Relaxed surfaces of LiCaFeN2 (P21/c)

Miller indices refer to the conventional cell with roughly a = 5.8 Å, b = 6.9 Å, c = 5.8 Å, beta = 90.3°. A slab's termination, or an adsorbate's site, needn't be the most stable one. Unless it was free, the lattice is the bulk crystal's, which may come from another functional.

A (102) slab (24 Ca, 24 Fe, 24 Li and 48 N atoms), relaxed in r2SCAN:
120
Lattice="6.8434 0 0 0 12.9342 0 0 0 29.5656" pbc="T T F"
Li 2.678 4.872 7.451
Li 0.744 11.339 7.451
Fe 5.923 4.682 7.9
Fe 4.342 11.149 7.9
N 0.767 3.869 8.1
N 2.654 10.336 8.1
Ca 5.977 1.717 8.18
Ca 2.531 2.032 8.241
Ca 4.289 8.185 8.18
Ca 0.891 8.499 8.241
N 4.389 3.692 8.252
N 5.876 10.159 8.252
N 0.948 0.203 8.497
N 6.085 6.464 8.51
N 2.474 6.67 8.497
N 4.18 12.931 8.51
Fe 0.972 5.606 9.006
Fe 2.449 12.073 9.006
Li 4.014 5.554 9.161
Li 6.251 12.022 9.161
Li 0.712 3.395 10.084
Li 2.709 9.862 10.084
Fe 4.357 3.375 10.203
Fe 5.908 9.843 10.203
N 2.68 2.503 10.654
N 0.742 8.97 10.654
N 5.868 2.329 10.822
N 4.397 8.796 10.822
Ca 4.306 0.448 10.87
Ca 0.886 0.723 10.906
Ca 5.96 6.915 10.87
Ca 2.535 7.19 10.906
N 0.977 5.283 10.976
N 2.445 11.75 10.976
N 4.192 5.094 11.115
N 6.073 11.561 11.115
Fe 2.501 4.23 11.576
Fe 0.921 10.697 11.576
Li 6.139 4.217 11.688
Li 4.126 10.684 11.688
Li 2.721 2.064 12.689
Li 0.7 8.531 12.689
Fe 5.918 2.052 12.798
Fe 4.347 8.519 12.798
N 0.756 1.168 13.29
N 2.665 7.635 13.29
N 4.398 0.999 13.425
N 5.867 7.466 13.425
N 2.448 3.945 13.541
Ca 4.295 5.588 13.476
Ca 0.874 5.826 13.495
N 0.973 10.412 13.541
Ca 5.97 12.055 13.476
Ca 2.547 12.293 13.495
N 6.084 3.78 13.69
N 4.181 10.247 13.69
Fe 0.923 2.893 14.174
Fe 2.498 9.361 14.174
Li 4.135 2.887 14.276
Li 6.131 9.354 14.276
Li 0.713 0.729 15.29
Li 2.709 7.196 15.29
Fe 4.345 0.722 15.392
Fe 5.92 7.189 15.392
N 0.759 6.303 15.876
N 2.663 12.77 15.876
N 4.395 6.138 16.025
N 5.87 12.605 16.025
N 0.976 2.617 16.14
Ca 5.969 4.257 16.071
Ca 2.548 4.495 16.089
N 2.446 9.084 16.14
Ca 4.296 10.724 16.071
Ca 0.873 10.962 16.089
N 4.178 2.448 16.275
N 6.087 8.915 16.275
Fe 2.497 1.563 16.768
Fe 0.925 8.03 16.768
Li 6.143 1.552 16.876
Li 4.122 8.019 16.876
Li 0.704 5.865 17.877
Li 2.718 12.333 17.877
Fe 4.343 5.853 17.989
Fe 5.922 12.32 17.989
N 2.651 4.989 18.451
N 0.77 11.456 18.451
N 5.867 4.799 18.59
N 4.398 11.267 18.59
N 2.447 1.286 18.743
Ca 4.308 2.892 18.659
Ca 0.884 3.168 18.696
N 0.975 7.753 18.743
Ca 5.957 9.359 18.659
Ca 2.538 9.635 18.696
N 6.102 1.112 18.911
N 4.163 7.579 18.911
Fe 0.935 0.24 19.363
Fe 2.486 6.707 19.363
Li 4.134 0.221 19.482
Li 6.131 6.688 19.482
Li 2.829 4.528 20.405
Li 0.593 10.995 20.405
Fe 5.871 4.477 20.56
Fe 4.394 10.944 20.56
N 4.37 3.412 21.068
N 0.758 3.619 21.055
N 5.895 9.879 21.068
N 2.663 10.086 21.055
Ca 5.953 1.583 21.324
N 2.454 6.391 21.313
Ca 4.312 8.05 21.324
N 0.968 12.858 21.313
Ca 2.555 1.898 21.386
Ca 0.867 8.365 21.386
N 6.076 6.214 21.466
N 4.189 12.681 21.466
Fe 0.92 5.401 21.666
Fe 2.502 11.868 21.666
Li 4.165 5.21 22.115
Li 6.1 11.677 22.115

A (011) slab (24 Ca, 24 Fe, 24 Li and 48 N atoms), relaxed in r2SCAN:
120
Lattice="8.9898 0 0 0.0505 11.5065 0 0 0 28.2013" pbc="T T F"
Li 5.026 0.642 7.657
Li 5.051 6.395 7.657
N 6.746 1.603 7.878
N 6.771 7.357 7.878
Ca 8.515 3.138 8.006
Ca 8.541 8.891 8.006
Li 1.364 0.644 8.168
Li 1.389 6.397 8.168
N 1.44 4.462 8.651
N 1.466 10.216 8.651
N 3.48 1.144 8.882
N 3.505 6.898 8.882
Ca 5.356 3.069 9.024
Ca 5.381 8.822 9.024
Fe 3.121 5.102 9.051
Fe 3.146 10.855 9.051
Fe 7.238 0.692 9.311
Fe 7.263 6.446 9.311
N 0.079 1.337 9.641
N 7.452 4.565 9.567
N 0.104 7.09 9.641
N 7.477 10.318 9.567
Fe 0.273 5.144 10
Fe 0.298 10.897 10
Ca 2.122 2.647 10.123
Ca 2.147 8.4 10.123
N 4.092 4.46 10.525
N 4.117 10.213 10.525
Fe 4.268 0.678 10.603
Fe 4.294 6.431 10.603
N 6.082 1.339 10.727
N 6.107 7.093 10.727
Li 6.243 5.031 11.071
Li 6.268 10.784 11.071
Ca 7.999 2.756 11.346
Ca 8.024 8.509 11.346
N 0.758 4.441 11.756
N 0.783 10.194 11.756
Li 2.8 4.995 11.937
Li 2.825 10.748 11.937
Li 1.1 0.705 11.965
N 3.053 1.343 12.041
Li 1.126 6.458 11.965
N 3.079 7.096 12.041
Ca 4.809 3 12.389
Ca 4.834 8.753 12.389
Li 6.602 0.738 12.751
Li 6.628 6.492 12.751
N 6.742 4.412 12.991
N 6.767 10.165 12.991
Fe 8.566 5.063 13.188
Fe 8.591 10.816 13.188
N 8.687 1.266 13.282
N 8.712 7.019 13.282
Ca 1.656 3.011 13.52
Ca 1.682 8.764 13.52
Fe 3.522 0.688 13.815
Fe 3.547 6.442 13.815
N 3.669 4.493 13.933
N 3.695 10.246 13.933
N 5.346 1.26 14.269
N 5.371 7.014 14.269
Fe 5.493 5.065 14.386
Fe 5.518 10.818 14.386
Ca 7.359 2.743 14.681
Ca 7.384 8.496 14.681
N 0.329 4.488 14.92
N 0.354 10.241 14.92
Fe 0.449 0.69 15.013
Fe 0.474 6.444 15.013
N 2.273 1.341 15.21
N 2.299 7.095 15.21
Li 2.413 5.015 15.451
Li 2.438 10.768 15.451
Ca 4.206 2.753 15.812
Ca 4.231 8.507 15.812
N 5.962 4.41 16.16
Li 7.915 5.048 16.236
N 5.987 10.163 16.16
Li 7.94 10.802 16.236
Li 6.215 0.759 16.264
Li 6.241 6.512 16.264
N 8.257 1.313 16.445
N 8.282 7.066 16.445
Ca 1.017 2.998 16.855
Ca 1.042 8.751 16.855
Li 2.772 0.722 17.13
Li 2.798 6.475 17.13
N 2.933 4.414 17.474
N 2.959 10.167 17.474
Fe 4.747 5.076 17.598
Fe 4.772 10.829 17.598
N 4.923 1.293 17.676
N 4.949 7.047 17.676
Ca 6.893 3.107 18.078
Ca 6.919 8.86 18.079
Fe 8.742 0.609 18.201
Fe 8.767 6.363 18.201
N 1.563 1.189 18.634
N 8.936 4.417 18.561
N 1.589 6.942 18.634
N 8.962 10.17 18.561
Fe 1.777 5.061 18.89
Fe 1.803 10.814 18.89
Fe 5.894 0.651 19.151
Ca 3.659 2.684 19.177
Fe 5.919 6.405 19.151
Ca 3.684 8.438 19.177
N 5.535 4.609 19.32
N 5.561 10.362 19.32
N 7.575 1.291 19.551
N 7.6 7.044 19.551
Li 7.651 5.109 20.033
Li 7.676 10.862 20.033
Ca 0.5 2.616 20.195
Ca 0.525 8.369 20.195
N 2.269 4.15 20.324
N 2.295 9.903 20.324
Li 3.989 5.111 20.544
Li 4.014 10.864 20.545

A (101) slab (24 Ca, 24 Fe, 24 Li and 48 N atoms), relaxed in r2SCAN with the first 48 atoms held:
120
Lattice="6.8434 0 0 0 16.4364 0 0 0 27.1639" pbc="T T F"
Li 4.132 0.144 11.402
Li 4.132 8.362 11.402
Ca 4.295 2.959 11.492
Ca 4.295 11.178 11.492
Ca 0.873 3.177 11.591
Ca 0.873 11.396 11.591
Li 0.711 5.993 11.681
Li 0.711 14.211 11.681
Fe 4.346 5.955 11.777
Fe 4.346 14.174 11.777
N 5.868 4.754 12.042
N 2.664 4.957 11.958
N 5.868 12.972 12.042
N 2.664 13.175 11.958
N 0.975 7.52 13.081
N 0.975 15.738 13.081
N 4.18 7.317 13.166
N 4.18 15.535 13.166
Fe 2.498 6.318 13.346
Fe 2.498 14.536 13.346
Li 6.133 6.28 13.442
Li 6.133 14.499 13.442
Ca 5.971 0.878 13.532
Ca 5.971 9.096 13.532
Ca 2.549 1.096 13.632
Ca 2.549 9.314 13.632
Li 2.711 3.912 13.722
Li 2.711 12.13 13.722
Fe 5.92 3.874 13.818
Fe 5.92 12.092 13.818
N 0.758 2.875 13.998
N 0.758 11.094 13.998
N 4.397 2.672 14.083
N 4.397 10.89 14.083
N 2.446 5.438 15.122
N 2.446 13.657 15.122
N 6.085 5.235 15.206
N 6.085 13.453 15.206
Fe 0.924 4.237 15.387
Fe 0.924 12.455 15.387
Li 4.132 4.199 15.483
Li 4.132 12.417 15.483
Ca 4.295 7.015 15.573
Ca 4.295 15.233 15.573
Ca 0.873 7.233 15.672
Ca 0.873 15.451 15.672
Li 0.711 1.83 15.762
Li 0.711 10.049 15.762
Li 1.378 2.839 7.374
Li 1.378 11.057 7.374
N 2.628 1.231 7.746
Ca 0.849 8.047 7.688
N 2.628 9.45 7.746
Ca 0.849 16.265 7.688
Fe 4.356 1.998 7.875
Fe 4.356 10.216 7.875
N 5.631 0.701 8.167
N 5.631 8.919 8.167
Li 3.826 7.969 8.545
Li 3.826 16.187 8.545
N 4.182 3.332 9.146
N 4.182 11.55 9.146
N 1.03 3.467 9.174
N 1.03 11.685 9.174
Li 6.338 2.14 9.362
Fe 2.463 2.23 9.376
Ca 5.978 4.992 9.421
Fe 2.463 10.449 9.376
Li 6.338 10.359 9.362
Ca 5.978 13.21 9.421
Ca 2.549 5.307 9.589
Ca 2.549 13.525 9.589
N 0.711 6.974 9.783
Fe 5.885 7.959 9.824
N 0.711 15.192 9.783
Fe 5.885 16.177 9.824
N 4.429 6.774 10.046
N 4.429 14.993 10.045
N 6.137 1.132 11.145
N 2.467 1.434 11.108
N 6.137 9.35 11.145
N 2.467 9.652 11.108
Fe 1.014 0.163 11.225
Fe 1.014 8.381 11.225
Fe 4.436 1.811 15.939
Fe 4.436 10.029 15.939
N 2.716 0.842 16.019
N 2.716 9.06 16.019
N 5.889 0.54 16.056
N 5.889 8.758 16.056
N 1.007 3.418 17.118
N 1.007 11.636 17.118
Fe 2.464 2.233 17.34
Fe 2.464 10.451 17.34
N 4.133 3.218 17.381
N 4.133 11.436 17.381
Ca 5.971 4.885 17.575
Ca 5.971 13.103 17.575
Ca 2.556 5.2 17.743
Ca 2.556 13.418 17.743
Fe 5.884 7.962 17.788
Li 2.916 8.052 17.802
Fe 5.884 16.18 17.788
Li 2.916 16.27 17.802
N 4.451 6.725 17.989
N 0.76 6.86 18.018
N 4.452 14.943 17.989
N 0.76 15.078 18.018
Li 0.404 2.223 18.619
Li 0.404 10.441 18.619
N 2.209 1.273 18.997
N 2.209 9.491 18.997
Fe 0.935 8.194 19.289
Fe 0.935 16.412 19.288
N 6.05 0.742 19.418
N 6.05 8.961 19.418
Ca 4.271 2.145 19.476
Ca 4.271 10.364 19.476
Li 4.8 7.353 19.79
Li 4.8 15.571 19.79

A (11-1) slab (24 Ca, 24 Fe, 24 Li and 48 N atoms), relaxed in r2SCAN:
120
Lattice="8.9898 0 0 1.4796 14.4956 0 0 0 25.1222" pbc="T T F"
Li 1.253 3.768 7.201
Li 6.488 11.016 7.201
Li 6.552 4.184 7.487
Li 2.797 11.432 7.487
N 8.483 4.934 7.761
Ca 7.175 6.943 7.846
N 4.728 12.182 7.761
Ca 3.42 14.191 7.846
N 0.597 2.054 8.157
N 5.831 9.302 8.157
N 5.331 5.661 8.461
N 1.576 12.909 8.461
Ca 7.899 0.553 8.645
Ca 4.144 7.801 8.645
Fe 3.55 4.998 8.665
Fe 8.785 12.246 8.665
Fe 8.514 3.416 8.78
Fe 4.758 10.664 8.78
N 6.744 2.767 8.981
N 2.989 10.015 8.981
N 2.273 6.295 9.115
N 7.507 13.543 9.115
Fe 9.448 5.668 9.256
Fe 5.693 12.915 9.256
Ca 4.852 1.329 9.412
Ca 1.097 8.577 9.412
Fe 5.551 4.178 9.706
Fe 1.796 11.426 9.706
N 3.73 3.493 9.784
N 8.964 10.741 9.784
N 8.256 7.091 10.024
N 4.501 14.338 10.024
Ca 1.73 2.079 10.184
Ca 6.964 9.327 10.184
N 9.336 4.048 10.417
Li 6.201 6.483 10.356
N 5.581 11.296 10.417
Li 2.446 13.731 10.356
Li 2.318 4.823 10.654
Li 7.553 12.071 10.654
Li 2.869 6.99 11.045
Li 8.104 14.238 11.045
N 8.635 0.481 11.165
Li 7.997 5.355 11.229
N 4.88 7.729 11.165
Li 4.242 12.603 11.229
Ca 7.366 2.503 11.356
Ca 3.611 9.751 11.356
N 6.002 4.758 11.516
N 2.247 12.006 11.516
Fe 3.512 0.375 11.904
N 5.339 1.096 11.923
Fe 8.746 7.622 11.904
N 1.583 8.344 11.923
Ca 4.212 3.25 12.211
Ca 9.447 10.498 12.211
Fe 4.787 6.145 12.296
Fe 10.021 13.393 12.296
N 2.954 5.511 12.528
N 8.188 12.759 12.528
N 2.281 1.737 12.594
N 7.516 8.984 12.594
Fe 0.448 1.103 12.826
Fe 5.683 8.351 12.826
Ca 1.023 3.998 12.911
Ca 6.257 11.246 12.911
N 8.886 6.152 13.199
Fe 1.723 6.873 13.218
N 5.131 13.4 13.199
Fe 6.958 14.121 13.218
N 8.223 2.489 13.606
N 4.468 9.737 13.606
Ca 6.858 4.744 13.766
Ca 3.103 11.992 13.766
Li 6.227 1.893 13.893
Li 2.472 9.141 13.893
N 5.589 6.767 13.957
N 1.834 14.015 13.957
Li 2.365 0.258 14.077
Li 7.6 7.506 14.077
Li 2.917 2.425 14.468
Li 8.151 9.673 14.468
N 4.889 3.2 14.706
N 1.134 10.448 14.706
Li 8.023 0.765 14.767
Li 4.268 8.013 14.767
Ca 3.505 5.169 14.938
Ca 8.74 12.416 14.938
N 5.969 0.157 15.099
N 2.214 7.405 15.099
N 1.505 3.755 15.338
N 6.74 11.002 15.338
Fe 8.674 3.07 15.416
Fe 4.919 10.317 15.416
Ca 9.373 5.919 15.71
Ca 5.618 13.166 15.71
Fe 4.776 1.58 15.867
Fe 1.021 8.828 15.867
N 2.962 0.953 16.007
N 8.197 8.201 16.007
N 7.48 4.48 16.141
N 3.725 11.728 16.141
Fe 5.711 3.832 16.342
Fe 1.956 11.08 16.342
Fe 1.684 2.249 16.457
Ca 6.326 6.695 16.478
Fe 6.919 9.497 16.457
Ca 2.57 13.943 16.478
N 8.893 1.587 16.661
N 5.138 8.834 16.661
N 4.638 5.194 16.965
N 9.873 12.442 16.965
Ca 7.049 0.305 17.277
Ca 3.294 7.553 17.277
N 5.742 2.314 17.362
N 1.986 9.562 17.362
Li 7.672 3.064 17.635
Li 3.917 10.312 17.635
Li 3.982 3.479 17.921
Li 9.217 10.727 17.921
